Relaxed structures from a DFT study of an adlayer of NO on Rh(211)

They can include metastable forms and reference structures, such as a clean host or a free molecule. Learned potentials proposed many of the starting structures, and made any amorphous part.

A slab (NORh72), relaxed in rev-vdW-DF2 with the first 36 atoms held:
74
Lattice="10.4379 0 0 -2.0876 10.227 0 0 0 25" pbc="T T F"
Rh 9.394 0.852 6
Rh 7.307 2.557 6
Rh 5.219 4.261 6
Rh 3.131 5.966 6
Rh 1.044 7.67 6
Rh -1.044 9.375 6
Rh 3.479 0 6.778
Rh 1.392 1.704 6.778
Rh -0.696 3.409 6.778
Rh 7.654 5.114 6.778
Rh 5.567 6.818 6.778
Rh 3.479 8.523 6.778
Rh 5.915 0.852 7.556
Rh 3.827 2.557 7.556
Rh 1.74 4.261 7.556
Rh -0.348 5.966 7.556
Rh 8.002 7.67 7.556
Rh 5.915 9.375 7.556
Rh 0 0 8.334
Rh 8.35 1.704 8.334
Rh 6.263 3.409 8.334
Rh 4.175 5.114 8.334
Rh 2.088 6.818 8.334
Rh 0 8.523 8.334
Rh 2.436 0.852 9.112
Rh 0.348 2.557 9.112
Rh 8.698 4.261 9.112
Rh 6.611 5.966 9.112
Rh 4.523 7.67 9.112
Rh 2.436 9.375 9.112
Rh 6.959 0 9.89
Rh 4.871 1.704 9.89
Rh 2.783 3.409 9.89
Rh 0.696 5.114 9.89
Rh -1.392 6.818 9.89
Rh 6.959 8.523 9.89
Rh 9.382 0.84 10.65
Rh 7.3 2.55 10.649
Rh 5.214 4.253 10.649
Rh 3.122 5.951 10.65
Rh 1.033 7.659 10.66
Rh -1.053 9.362 10.66
Rh 1.379 1.671 11.406
Rh 9.724 3.383 11.396
Rh 7.637 5.092 11.389
Rh 5.545 6.795 11.396
Rh 3.449 8.503 11.406
Rh 1.379 10.211 11.393
Rh 5.906 0.854 12.174
Rh 3.83 2.549 12.174
Rh 1.736 4.256 12.172
Rh -0.352 5.967 12.184
Rh 8.004 7.666 12.184
Rh 5.911 9.37 12.172
Rh 10.398 0.009 13.013
Rh 8.343 1.706 13.04
Rh 6.264 3.41 13.036
Rh 4.178 5.107 13.04
Rh 2.104 6.78 13.013
Rh -0.021 8.497 13.103
Rh 0.339 2.545 13.698
Rh 8.684 4.243 13.69
Rh 6.596 5.948 13.69
Rh 4.513 7.659 13.698
Rh 2.414 0.871 13.796
Rh 2.459 9.357 13.797
Rh 4.895 1.734 14.423
Rh 2.748 3.385 14.412
Rh 0.654 5.065 14.414
Rh 8.979 6.735 14.44
Rh 6.92 8.472 14.414
Rh 4.855 10.188 14.412
N 0.692 9.37 14.78
O 0.459 9.086 15.935

A slab (NORh72), relaxed in rev-vdW-DF2 with the first 36 atoms held:
74
Lattice="10.4379 0 0 -2.0876 10.227 0 0 0 25" pbc="T T F"
Rh 9.394 0.852 6
Rh 7.307 2.557 6
Rh 5.219 4.261 6
Rh 3.131 5.966 6
Rh 1.044 7.67 6
Rh -1.044 9.375 6
Rh 3.479 0 6.778
Rh 1.392 1.704 6.778
Rh -0.696 3.409 6.778
Rh 7.654 5.114 6.778
Rh 5.567 6.818 6.778
Rh 3.479 8.523 6.778
Rh 5.915 0.852 7.556
Rh 3.827 2.557 7.556
Rh 1.74 4.261 7.556
Rh -0.348 5.966 7.556
Rh 8.002 7.67 7.556
Rh 5.915 9.375 7.556
Rh 0 0 8.334
Rh 8.35 1.704 8.334
Rh 6.263 3.409 8.334
Rh 4.175 5.114 8.334
Rh 2.088 6.818 8.334
Rh 0 8.523 8.334
Rh 2.436 0.852 9.112
Rh 0.348 2.557 9.112
Rh 8.698 4.261 9.112
Rh 6.611 5.966 9.112
Rh 4.523 7.67 9.112
Rh 2.436 9.375 9.112
Rh 6.959 0 9.89
Rh 4.871 1.704 9.89
Rh 2.783 3.409 9.89
Rh 0.696 5.114 9.89
Rh -1.392 6.818 9.89
Rh 6.959 8.523 9.89
Rh 9.385 0.832 10.649
Rh 7.297 2.545 10.639
Rh 5.201 4.248 10.649
Rh 1.037 7.662 10.647
Rh 3.116 5.955 10.652
Rh -1.051 9.357 10.652
Rh 1.373 1.677 11.397
Rh 9.721 3.385 11.402
Rh 7.635 5.089 11.402
Rh 5.543 6.794 11.397
Rh 3.458 8.5 11.397
Rh 1.374 10.202 11.397
Rh 5.898 0.831 12.172
Rh 3.826 2.551 12.17
Rh 1.739 4.265 12.176
Rh -0.371 5.938 12.197
Rh 8.007 7.67 12.176
Rh 5.91 9.372 12.17
Rh -0.001 0.001 13.024
Rh 4.176 5.113 13.024
Rh 2.086 6.817 13.034
Rh -0.001 8.521 13.034
Rh 8.381 1.672 13.068
Rh 6.225 3.433 13.068
Rh 2.454 0.844 13.697
Rh 0.399 2.544 13.706
Rh 6.588 6.013 13.706
Rh 4.511 7.686 13.697
Rh 2.413 9.347 13.701
Rh 8.702 4.266 13.847
Rh 2.767 3.374 14.415
Rh 0.685 5.068 14.418
Rh 9.004 6.798 14.418
Rh 6.928 8.499 14.415
Rh 4.815 1.669 14.473
N 7.451 2.733 14.452
Rh 4.847 10.165 14.473
O 6.859 2.009 15.39

A slab (NORh72), relaxed in rev-vdW-DF2 with the first 36 atoms held:
74
Lattice="10.4379 0 0 -2.0876 10.227 0 0 0 25" pbc="T T F"
Rh 9.394 0.852 6
Rh 7.307 2.557 6
Rh 5.219 4.261 6
Rh 3.131 5.966 6
Rh 1.044 7.67 6
Rh -1.044 9.375 6
Rh 3.479 0 6.778
Rh 1.392 1.704 6.778
Rh -0.696 3.409 6.778
Rh 7.654 5.114 6.778
Rh 5.567 6.818 6.778
Rh 3.479 8.523 6.778
Rh 5.915 0.852 7.556
Rh 3.827 2.557 7.556
Rh 1.74 4.261 7.556
Rh -0.348 5.966 7.556
Rh 8.002 7.67 7.556
Rh 5.915 9.375 7.556
Rh 0 0 8.334
Rh 8.35 1.704 8.334
Rh 6.263 3.409 8.334
Rh 4.175 5.114 8.334
Rh 2.088 6.818 8.334
Rh 0 8.523 8.334
Rh 2.436 0.852 9.112
Rh 0.348 2.557 9.112
Rh 8.698 4.261 9.112
Rh 6.611 5.966 9.112
Rh 4.523 7.67 9.112
Rh 2.436 9.375 9.112
Rh 6.959 0 9.89
Rh 4.871 1.704 9.89
Rh 2.783 3.409 9.89
Rh 0.696 5.114 9.89
Rh -1.392 6.818 9.89
Rh 6.959 8.523 9.89
Rh 9.384 0.839 10.656
Rh 7.296 2.548 10.664
Rh 5.213 4.25 10.664
Rh 3.12 5.953 10.656
Rh 1.037 7.66 10.655
Rh -1.053 9.366 10.655
Rh 1.374 1.68 11.405
Rh 9.724 3.384 11.394
Rh 7.645 5.102 11.381
Rh 5.546 6.796 11.394
Rh 3.459 8.501 11.405
Rh 1.373 10.204 11.412
Rh 5.913 0.851 12.175
Rh 3.826 2.555 12.175
Rh 1.739 4.257 12.173
Rh -0.351 5.961 12.177
Rh 7.999 7.666 12.177
Rh 5.911 9.373 12.173
Rh 8.355 1.706 13.042
Rh 4.175 5.118 13.042
Rh 2.085 6.822 13.025
Rh -0.025 8.492 13.014
Rh -2.084 10.225 13.025
Rh 6.264 3.41 13.053
Rh 0.35 2.548 13.694
Rh 8.685 4.248 13.691
Rh 6.601 5.95 13.691
Rh 4.514 7.67 13.694
Rh 2.398 0.823 13.799
Rh 2.414 9.332 13.799
Rh 4.843 1.671 14.438
Rh 2.737 3.43 14.414
Rh 0.655 5.076 14.412
Rh 9.001 6.763 14.417
Rh 6.93 8.475 14.412
Rh 4.9 10.186 14.414
N 3.673 0.237 15.293
O 1.365 10.195 16.449

A slab (N4O4Rh72), relaxed in rev-vdW-DF2 with the first 36 atoms held:
80
Lattice="10.4379 0 0 -2.0876 10.227 0 0 0 25" pbc="T T F"
Rh 9.394 0.852 6
Rh 7.307 2.557 6
Rh 5.219 4.261 6
Rh 3.131 5.966 6
Rh 1.044 7.67 6
Rh -1.044 9.375 6
Rh 3.479 0 6.778
Rh 1.392 1.704 6.778
Rh -0.696 3.409 6.778
Rh 7.654 5.114 6.778
Rh 5.567 6.818 6.778
Rh 3.479 8.523 6.778
Rh 5.915 0.852 7.556
Rh 3.827 2.557 7.556
Rh 1.74 4.261 7.556
Rh -0.348 5.966 7.556
Rh 8.002 7.67 7.556
Rh 5.915 9.375 7.556
Rh 0 0 8.334
Rh 8.35 1.704 8.334
Rh 6.263 3.409 8.334
Rh 4.175 5.114 8.334
Rh 2.088 6.818 8.334
Rh 0 8.523 8.334
Rh 2.436 0.852 9.112
Rh 0.348 2.557 9.112
Rh 8.698 4.261 9.112
Rh 6.611 5.966 9.112
Rh 4.523 7.67 9.112
Rh 2.436 9.375 9.112
Rh 6.959 0 9.89
Rh 4.871 1.704 9.89
Rh 2.783 3.409 9.89
Rh 0.696 5.114 9.89
Rh -1.392 6.818 9.89
Rh 6.959 8.523 9.89
Rh 9.384 0.841 10.647
Rh 7.299 2.542 10.65
Rh 5.209 4.246 10.65
Rh 1.033 7.658 10.648
Rh -1.057 9.358 10.65
Rh 3.117 5.954 10.65
Rh 1.377 1.691 11.395
Rh 9.737 3.4 11.417
Rh 7.65 5.09 11.414
Rh 5.551 6.807 11.414
Rh 3.468 8.515 11.417
Rh 1.378 10.215 11.395
Rh 5.914 0.854 12.195
Rh 3.812 2.57 12.194
Rh 1.744 4.253 12.209
Rh -0.332 5.968 12.197
Rh 7.999 7.652 12.18
Rh 5.916 9.386 12.184
Rh 8.349 1.703 13.023
Rh 6.261 3.402 13.004
Rh 4.174 5.129 13.003
Rh 2.086 6.822 13.009
Rh 0 8.513 13.012
Rh 8.351 10.218 13.017
Rh 2.405 0.824 13.681
Rh 0.345 2.487 13.679
Rh 6.586 5.934 13.668
Rh 2.387 9.383 13.686
Rh 8.668 4.216 13.79
Rh 4.485 7.64 13.788
Rh 6.902 0.025 14.496
Rh 4.844 1.695 14.484
Rh 0.721 5.077 14.54
Rh 9.003 6.821 14.482
Rh 6.986 8.486 14.48
Rh 2.83 3.443 14.641
N 9.344 5.134 15.497
N 5.23 8.544 15.457
N 4.157 2.718 15.934
N 1.908 4.568 15.971
O 9.038 4.868 16.635
O 5.024 8.298 16.625
O 4.396 2.881 17.084
O 2.004 4.768 17.133

A slab (N4O4Rh72), relaxed in rev-vdW-DF2 with the first 36 atoms held:
80
Lattice="10.4379 0 0 -2.0876 10.227 0 0 0 25" pbc="T T F"
Rh 9.394 0.852 6
Rh 7.307 2.557 6
Rh 5.219 4.261 6
Rh 3.131 5.966 6
Rh 1.044 7.67 6
Rh -1.044 9.375 6
Rh 3.479 0 6.778
Rh 1.392 1.704 6.778
Rh -0.696 3.409 6.778
Rh 7.654 5.114 6.778
Rh 5.567 6.818 6.778
Rh 3.479 8.523 6.778
Rh 5.915 0.852 7.556
Rh 3.827 2.557 7.556
Rh 1.74 4.261 7.556
Rh -0.348 5.966 7.556
Rh 8.002 7.67 7.556
Rh 5.915 9.375 7.556
Rh 0 0 8.334
Rh 8.35 1.704 8.334
Rh 6.263 3.409 8.334
Rh 4.175 5.114 8.334
Rh 2.088 6.818 8.334
Rh 0 8.523 8.334
Rh 2.436 0.852 9.112
Rh 0.348 2.557 9.112
Rh 8.698 4.261 9.112
Rh 6.611 5.966 9.112
Rh 4.523 7.67 9.112
Rh 2.436 9.375 9.112
Rh 6.959 0 9.89
Rh 4.871 1.704 9.89
Rh 2.783 3.409 9.89
Rh 0.696 5.114 9.89
Rh -1.392 6.818 9.89
Rh 6.959 8.523 9.89
Rh 9.38 0.835 10.646
Rh 5.206 4.244 10.647
Rh 1.029 7.654 10.647
Rh 7.294 2.54 10.651
Rh 3.116 5.947 10.652
Rh -1.058 9.359 10.651
Rh 1.375 1.691 11.407
Rh 9.733 3.39 11.407
Rh 7.644 5.099 11.408
Rh 5.56 6.8 11.409
Rh 3.463 8.512 11.409
Rh 1.38 10.214 11.408
Rh 5.918 0.864 12.208
Rh 3.813 2.574 12.192
Rh 1.738 4.259 12.233
Rh -0.328 5.956 12.192
Rh 8.013 7.676 12.208
Rh 5.917 9.377 12.179
Rh 8.347 1.71 13.02
Rh 6.26 3.407 13.008
Rh 4.178 5.123 13.007
Rh 2.097 6.823 13.007
Rh -0.001 8.519 13.008
Rh -2.081 10.225 13.02
Rh 2.405 0.818 13.683
Rh 0.33 2.535 13.688
Rh 8.671 4.224 13.683
Rh 6.608 5.966 13.701
Rh 4.502 7.644 13.691
Rh 2.436 9.373 13.701
Rh 4.828 1.684 14.471
Rh 9.034 6.772 14.471
Rh 6.935 8.506 14.511
Rh 4.86 10.201 14.511
Rh 2.815 3.428 14.638
Rh 0.708 5.148 14.638
N 4.164 2.691 15.934
N -0.284 6.322 15.934
N 6.135 9.645 15.854
N 1.905 4.464 16.01
O 6.346 9.903 16.996
O 4.405 2.864 17.081
O -0.163 6.593 17.081
O 2.026 4.612 17.179

A slab (N4O4Rh72), relaxed in rev-vdW-DF2 with the first 36 atoms held:
80
Lattice="10.4379 0 0 -2.0876 10.227 0 0 0 25" pbc="T T F"
Rh 9.394 0.852 6
Rh 7.307 2.557 6
Rh 5.219 4.261 6
Rh 3.131 5.966 6
Rh 1.044 7.67 6
Rh -1.044 9.375 6
Rh 3.479 0 6.778
Rh 1.392 1.704 6.778
Rh -0.696 3.409 6.778
Rh 7.654 5.114 6.778
Rh 5.567 6.818 6.778
Rh 3.479 8.523 6.778
Rh 5.915 0.852 7.556
Rh 3.827 2.557 7.556
Rh 1.74 4.261 7.556
Rh -0.348 5.966 7.556
Rh 8.002 7.67 7.556
Rh 5.915 9.375 7.556
Rh 0 0 8.334
Rh 8.35 1.704 8.334
Rh 6.263 3.409 8.334
Rh 4.175 5.114 8.334
Rh 2.088 6.818 8.334
Rh 0 8.523 8.334
Rh 2.436 0.852 9.112
Rh 0.348 2.557 9.112
Rh 8.698 4.261 9.112
Rh 6.611 5.966 9.112
Rh 4.523 7.67 9.112
Rh 2.436 9.375 9.112
Rh 6.959 0 9.89
Rh 4.871 1.704 9.89
Rh 2.783 3.409 9.89
Rh 0.696 5.114 9.89
Rh -1.392 6.818 9.89
Rh 6.959 8.523 9.89
Rh 9.383 0.838 10.645
Rh 7.296 2.538 10.648
Rh 5.207 4.246 10.648
Rh 1.031 7.655 10.648
Rh -1.06 9.361 10.648
Rh 3.119 5.951 10.652
Rh 1.374 1.697 11.403
Rh 9.739 3.391 11.403
Rh 7.647 5.093 11.399
Rh 5.556 6.806 11.422
Rh 3.47 8.509 11.422
Rh 1.374 10.216 11.399
Rh 5.913 0.853 12.192
Rh 3.811 2.576 12.192
Rh 1.74 4.262 12.237
Rh -0.326 5.954 12.192
Rh 8.004 7.668 12.192
Rh 5.921 9.383 12.185
Rh 10.434 0 13.024
Rh 8.351 1.701 13.024
Rh 6.264 3.404 13.001
Rh 4.177 5.125 13.008
Rh 2.098 6.822 13.008
Rh -0.005 8.523 13.001
Rh 2.399 0.827 13.681
Rh 0.326 2.53 13.692
Rh 8.681 4.221 13.681
Rh 6.63 5.924 13.683
Rh 2.391 9.385 13.683
Rh 4.496 7.637 13.787
Rh 6.908 0.024 14.491
Rh 4.839 1.692 14.473
Rh 9.04 6.784 14.473
Rh 6.993 8.477 14.491
Rh 2.812 3.432 14.638
Rh 0.712 5.146 14.638
N 5.235 8.542 15.454
N 4.152 2.684 15.932
N -0.291 6.305 15.933
N 1.951 4.521 16.002
O 5.037 8.299 16.626
O 4.386 2.839 17.084
O -0.19 6.561 17.086
O 2.109 4.714 17.158

A slab (N4O4Rh72), relaxed in rev-vdW-DF2 with the first 36 atoms held:
80
Lattice="10.4379 0 0 -2.0876 10.227 0 0 0 25" pbc="T T F"
Rh 9.394 0.852 6
Rh 7.307 2.557 6
Rh 5.219 4.261 6
Rh 3.131 5.966 6
Rh 1.044 7.67 6
Rh -1.044 9.375 6
Rh 3.479 0 6.778
Rh 1.392 1.704 6.778
Rh -0.696 3.409 6.778
Rh 7.654 5.114 6.778
Rh 5.567 6.818 6.778
Rh 3.479 8.522 6.778
Rh 5.915 0.852 7.556
Rh 3.827 2.557 7.556
Rh 1.74 4.261 7.556
Rh -0.348 5.966 7.556
Rh 8.002 7.67 7.556
Rh 5.915 9.375 7.556
Rh 0 0 8.334
Rh 8.35 1.704 8.334
Rh 6.263 3.409 8.334
Rh 4.175 5.114 8.334
Rh 2.088 6.818 8.334
Rh 0 8.522 8.334
Rh 2.436 0.852 9.112
Rh 0.348 2.557 9.112
Rh 8.698 4.261 9.112
Rh 6.611 5.966 9.112
Rh 4.523 7.67 9.112
Rh 2.436 9.375 9.112
Rh 6.959 0 9.89
Rh 4.871 1.704 9.89
Rh 2.783 3.409 9.89
Rh 0.696 5.114 9.89
Rh -1.392 6.818 9.89
Rh 6.959 8.522 9.89
Rh 9.379 0.836 10.647
Rh 5.207 4.243 10.647
Rh 3.116 5.95 10.647
Rh -1.056 9.356 10.647
Rh 7.293 2.54 10.651
Rh 1.031 7.654 10.651
Rh 1.378 1.688 11.404
Rh 9.727 3.398 11.41
Rh 7.648 5.097 11.41
Rh 5.553 6.801 11.404
Rh 3.465 8.512 11.41
Rh 1.384 10.21 11.411
Rh 5.925 0.865 12.219
Rh 3.818 2.566 12.194
Rh 1.752 4.253 12.193
Rh -0.338 5.978 12.219
Rh 7.993 7.68 12.194
Rh 5.926 9.367 12.194
Rh 0.01 0.011 13.009
Rh 8.346 1.704 13.01
Rh 6.263 3.405 13.009
Rh 4.185 5.125 13.009
Rh 2.084 6.817 13.01
Rh 0 8.518 13.01
Rh 2.41 0.824 13.685
Rh 0.326 2.526 13.685
Rh 8.697 4.259 13.706
Rh 6.586 5.939 13.684
Rh 4.501 7.64 13.685
Rh 2.434 9.372 13.706
Rh 4.823 1.691 14.49
Rh 0.693 5.065 14.489
Rh 8.999 6.806 14.49
Rh 4.867 10.178 14.49
Rh 2.808 3.439 14.634
Rh 6.984 8.553 14.635
N 4.107 2.706 15.942
N 1.83 4.566 15.941
N 8.283 7.819 15.942
N 6.006 9.679 15.941
O 4.328 2.86 17.097
O 1.937 4.813 17.097
O 8.503 7.973 17.097
O 6.113 9.927 17.097

A slab (N4O4Rh72), relaxed in rev-vdW-DF2 with the first 36 atoms held:
80
Lattice="10.4379 0 0 -2.0876 10.227 0 0 0 25" pbc="T T F"
Rh 9.394 0.852 6
Rh 7.307 2.557 6
Rh 5.219 4.261 6
Rh 3.131 5.966 6
Rh 1.044 7.67 6
Rh -1.044 9.375 6
Rh 3.479 0 6.778
Rh 1.392 1.704 6.778
Rh -0.696 3.409 6.778
Rh 7.654 5.114 6.778
Rh 5.567 6.818 6.778
Rh 3.479 8.522 6.778
Rh 5.915 0.852 7.556
Rh 3.827 2.557 7.556
Rh 1.74 4.261 7.556
Rh -0.348 5.966 7.556
Rh 8.002 7.67 7.556
Rh 5.915 9.375 7.556
Rh 0 0 8.334
Rh 8.35 1.704 8.334
Rh 6.263 3.409 8.334
Rh 4.175 5.114 8.334
Rh 2.088 6.818 8.334
Rh 0 8.522 8.334
Rh 2.436 0.852 9.112
Rh 0.348 2.557 9.112
Rh 8.698 4.261 9.112
Rh 6.611 5.966 9.112
Rh 4.523 7.67 9.112
Rh 2.436 9.375 9.112
Rh 6.959 0 9.89
Rh 4.871 1.704 9.89
Rh 2.783 3.409 9.89
Rh 0.696 5.114 9.89
Rh -1.392 6.818 9.89
Rh 6.959 8.522 9.89
Rh 9.38 0.834 10.646
Rh 5.206 4.244 10.646
Rh 1.029 7.654 10.647
Rh 7.294 2.54 10.651
Rh 3.116 5.947 10.652
Rh -1.058 9.359 10.651
Rh 1.375 1.691 11.407
Rh 9.733 3.39 11.407
Rh 7.644 5.099 11.408
Rh 5.56 6.8 11.409
Rh 3.463 8.512 11.409
Rh 1.38 10.214 11.408
Rh 5.918 0.864 12.208
Rh 3.813 2.574 12.192
Rh 1.738 4.259 12.234
Rh -0.328 5.956 12.192
Rh 8.014 7.676 12.208
Rh 5.917 9.377 12.179
Rh 8.348 1.71 13.02
Rh 6.26 3.407 13.008
Rh 4.178 5.123 13.007
Rh 2.097 6.823 13.007
Rh -0.001 8.519 13.008
Rh -2.081 10.225 13.02
Rh 2.405 0.818 13.683
Rh 0.33 2.535 13.688
Rh 8.671 4.224 13.683
Rh 6.609 5.966 13.701
Rh 4.502 7.644 13.691
Rh 2.436 9.373 13.701
Rh 4.827 1.683 14.471
Rh 9.034 6.771 14.471
Rh 6.936 8.507 14.511
Rh 4.86 10.201 14.511
Rh 2.816 3.428 14.638
Rh 0.708 5.149 14.638
N 4.155 2.679 15.937
N -0.293 6.311 15.937
N 6.136 9.646 15.854
N 1.92 4.482 16.006
O 6.349 9.907 16.995
O 4.386 2.84 17.088
O -0.181 6.571 17.088
O 2.056 4.648 17.171

A slab (N6O6Rh72), relaxed in rev-vdW-DF2 with the first 36 atoms held:
84
Lattice="10.4379 0 0 -2.0876 10.227 0 0 0 25" pbc="T T F"
Rh 9.394 0.852 6
Rh 7.307 2.557 6
Rh 5.219 4.261 6
Rh 3.131 5.966 6
Rh 1.044 7.67 6
Rh -1.044 9.375 6
Rh 3.479 0 6.778
Rh 1.392 1.704 6.778
Rh -0.696 3.409 6.778
Rh 7.654 5.114 6.778
Rh 5.567 6.818 6.778
Rh 3.479 8.523 6.778
Rh 5.915 0.852 7.556
Rh 3.827 2.557 7.556
Rh 1.74 4.261 7.556
Rh -0.348 5.966 7.556
Rh 8.002 7.67 7.556
Rh 5.915 9.375 7.556
Rh 0 0 8.334
Rh 8.35 1.704 8.334
Rh 6.263 3.409 8.334
Rh 4.175 5.114 8.334
Rh 2.088 6.818 8.334
Rh 0 8.523 8.334
Rh 2.436 0.852 9.112
Rh 0.348 2.557 9.112
Rh 8.698 4.261 9.112
Rh 6.611 5.966 9.112
Rh 4.523 7.67 9.112
Rh 2.436 9.375 9.112
Rh 6.959 0 9.89
Rh 4.871 1.704 9.89
Rh 2.783 3.409 9.89
Rh 0.696 5.114 9.89
Rh -1.392 6.818 9.89
Rh 6.959 8.523 9.89
Rh 9.376 0.836 10.647
Rh 7.295 2.543 10.644
Rh 5.207 4.241 10.647
Rh 3.114 5.95 10.647
Rh 1.032 7.656 10.644
Rh -1.056 9.354 10.647
Rh 1.38 1.69 11.398
Rh 9.735 3.409 11.417
Rh 7.656 5.106 11.417
Rh 5.555 6.803 11.398
Rh 3.472 8.523 11.417
Rh 1.394 10.22 11.417
Rh 5.926 0.866 12.211
Rh 3.821 2.557 12.211
Rh 1.741 4.255 12.211
Rh -0.337 5.98 12.211
Rh 7.996 7.671 12.211
Rh 5.917 9.369 12.211
Rh 0.005 0.006 12.994
Rh 8.344 1.713 13.005
Rh 6.273 3.404 13.005
Rh 4.18 5.119 12.994
Rh 2.081 6.827 13.005
Rh 0.01 8.518 13.005
Rh 2.378 0.837 13.675
Rh 0.345 2.498 13.675
Rh 6.553 5.951 13.675
Rh 4.52 7.611 13.675
Rh 8.666 4.222 13.788
Rh 2.403 9.335 13.788
Rh 4.836 1.716 14.541
Rh 0.714 5.081 14.541
Rh 9.011 6.829 14.541
Rh 4.89 10.195 14.541
Rh 2.841 3.479 14.65
Rh 7.016 8.592 14.65
N 9.365 5.078 15.522
N 3.103 10.191 15.522
N 4.136 2.794 15.971
N 1.91 4.61 15.971
N 8.311 7.907 15.971
N 6.085 9.724 15.971
O 9.067 4.713 16.633
O 2.805 9.826 16.633
O 4.325 2.931 17.131
O 2.005 4.822 17.131
O 8.5 8.044 17.131
O 6.18 9.935 17.131

A slab (N6O6Rh72), relaxed in rev-vdW-DF2 with the first 36 atoms held:
84
Lattice="10.4379 0 0 -2.0876 10.227 0 0 0 25" pbc="T T F"
Rh 9.394 0.852 6
Rh 7.307 2.557 6
Rh 5.219 4.261 6
Rh 3.131 5.966 6
Rh 1.044 7.67 6
Rh -1.044 9.375 6
Rh 3.479 0 6.778
Rh 1.392 1.704 6.778
Rh -0.696 3.409 6.778
Rh 7.654 5.114 6.778
Rh 5.567 6.818 6.778
Rh 3.479 8.523 6.778
Rh 5.915 0.852 7.556
Rh 3.827 2.557 7.556
Rh 1.74 4.261 7.556
Rh -0.348 5.966 7.556
Rh 8.002 7.67 7.556
Rh 5.915 9.375 7.556
Rh 0 0 8.334
Rh 8.35 1.704 8.334
Rh 6.263 3.409 8.334
Rh 4.175 5.114 8.334
Rh 2.088 6.818 8.334
Rh 0 8.523 8.334
Rh 2.436 0.852 9.112
Rh 0.348 2.557 9.112
Rh 8.698 4.261 9.112
Rh 6.611 5.966 9.112
Rh 4.523 7.67 9.112
Rh 2.436 9.375 9.112
Rh 6.959 0 9.89
Rh 4.871 1.704 9.89
Rh 2.783 3.409 9.89
Rh 0.696 5.114 9.89
Rh -1.392 6.818 9.89
Rh 6.959 8.523 9.89
Rh 9.377 0.836 10.641
Rh 3.116 5.951 10.639
Rh 1.038 7.664 10.643
Rh -1.049 9.363 10.639
Rh 7.291 2.547 10.659
Rh 5.212 4.239 10.661
Rh 1.378 1.688 11.403
Rh 9.723 3.407 11.409
Rh 7.651 5.106 11.405
Rh 5.558 6.797 11.403
Rh 3.47 8.518 11.422
Rh 1.392 10.216 11.421
Rh 5.921 0.869 12.218
Rh 3.826 2.554 12.215
Rh 1.752 4.25 12.189
Rh -0.343 5.985 12.213
Rh 7.995 7.672 12.197
Rh 5.914 9.361 12.205
Rh -0.001 0.016 12.998
Rh 8.361 1.676 12.984
Rh 4.153 5.128 12.981
Rh 2.085 6.82 13.004
Rh 0.002 8.528 13.001
Rh 6.247 3.369 13.114
Rh 2.368 0.834 13.675
Rh 0.322 2.534 13.687
Rh 4.523 7.609 13.681
Rh 8.729 4.257 13.776
Rh 6.581 5.967 13.767
Rh 2.396 9.315 13.791
Rh 0.709 5.079 14.478
Rh -1.361 6.876 14.5
Rh 4.883 10.183 14.544
Rh 4.784 1.663 14.564
Rh 2.805 3.462 14.647
Rh 7.021 8.59 14.645
N 6.974 4.279 14.793
N 3.102 10.142 15.537
N 1.882 4.686 15.925
N 8.363 7.889 15.939
N 3.96 2.655 16.01
O 6.782 4.052 15.965
N 6.124 9.744 15.959
O 2.821 9.758 16.645
O 2.038 5 17.056
O 8.602 8.065 17.087
O 6.247 9.988 17.11
O 4.032 2.68 17.189

A slab (N6O6Rh72), relaxed in rev-vdW-DF2 with the first 36 atoms held:
84
Lattice="10.4379 0 0 -2.0876 10.227 0 0 0 25" pbc="T T F"
Rh 9.394 0.852 6
Rh 7.307 2.557 6
Rh 5.219 4.261 6
Rh 3.131 5.966 6
Rh 1.044 7.67 6
Rh -1.044 9.375 6
Rh 3.479 0 6.778
Rh 1.392 1.704 6.778
Rh -0.696 3.409 6.778
Rh 7.654 5.114 6.778
Rh 5.567 6.818 6.778
Rh 3.479 8.523 6.778
Rh 5.915 0.852 7.556
Rh 3.827 2.557 7.556
Rh 1.74 4.261 7.556
Rh -0.348 5.966 7.556
Rh 8.002 7.67 7.556
Rh 5.915 9.375 7.556
Rh 0 0 8.334
Rh 8.35 1.704 8.334
Rh 6.263 3.409 8.334
Rh 4.175 5.114 8.334
Rh 2.088 6.818 8.334
Rh 0 8.523 8.334
Rh 2.436 0.852 9.112
Rh 0.348 2.557 9.112
Rh 8.698 4.261 9.112
Rh 6.611 5.966 9.112
Rh 4.523 7.67 9.112
Rh 2.436 9.375 9.112
Rh 6.959 0 9.89
Rh 4.871 1.704 9.89
Rh 2.783 3.409 9.89
Rh 0.696 5.114 9.89
Rh -1.392 6.818 9.89
Rh 6.959 8.523 9.89
Rh 9.376 0.835 10.648
Rh 7.293 2.54 10.639
Rh 5.205 4.24 10.648
Rh 3.115 5.947 10.643
Rh 1.03 7.653 10.647
Rh -1.059 9.355 10.643
Rh 1.376 1.695 11.404
Rh 9.737 3.405 11.405
Rh 7.652 5.108 11.405
Rh 5.561 6.801 11.404
Rh 3.472 8.52 11.419
Rh 1.391 10.22 11.419
Rh 5.924 0.864 12.201
Rh 3.821 2.561 12.208
Rh 1.741 4.263 12.222
Rh -0.344 5.971 12.235
Rh 8.003 7.672 12.222
Rh 5.92 9.37 12.208
Rh 0 0.003 12.996
Rh 8.345 1.72 13.001
Rh 6.279 3.407 13.001
Rh 4.178 5.114 12.996
Rh 2.099 6.822 12.99
Rh 0.002 8.535 12.99
Rh 2.373 0.836 13.673
Rh 0.324 2.539 13.678
Rh 8.675 4.233 13.687
Rh 6.598 5.939 13.678
Rh 4.52 7.606 13.673
Rh 2.404 9.336 13.782
Rh 4.847 1.716 14.529
Rh 4.887 10.206 14.529
Rh 2.816 3.438 14.636
Rh 0.727 5.141 14.625
Rh -1.371 6.854 14.625
Rh 6.98 8.56 14.636
N 3.102 10.191 15.511
N 0.102 6.517 15.844
N 4.218 2.868 15.919
N 6.141 9.82 15.919
N 1.737 4.237 16.026
N 7.98 7.663 16.026
O 2.807 9.83 16.625
O 0.448 6.94 16.893
O 4.469 3.102 17.052
O 6.32 10.112 17.052
O 1.706 4.216 17.21
O 7.966 7.628 17.21
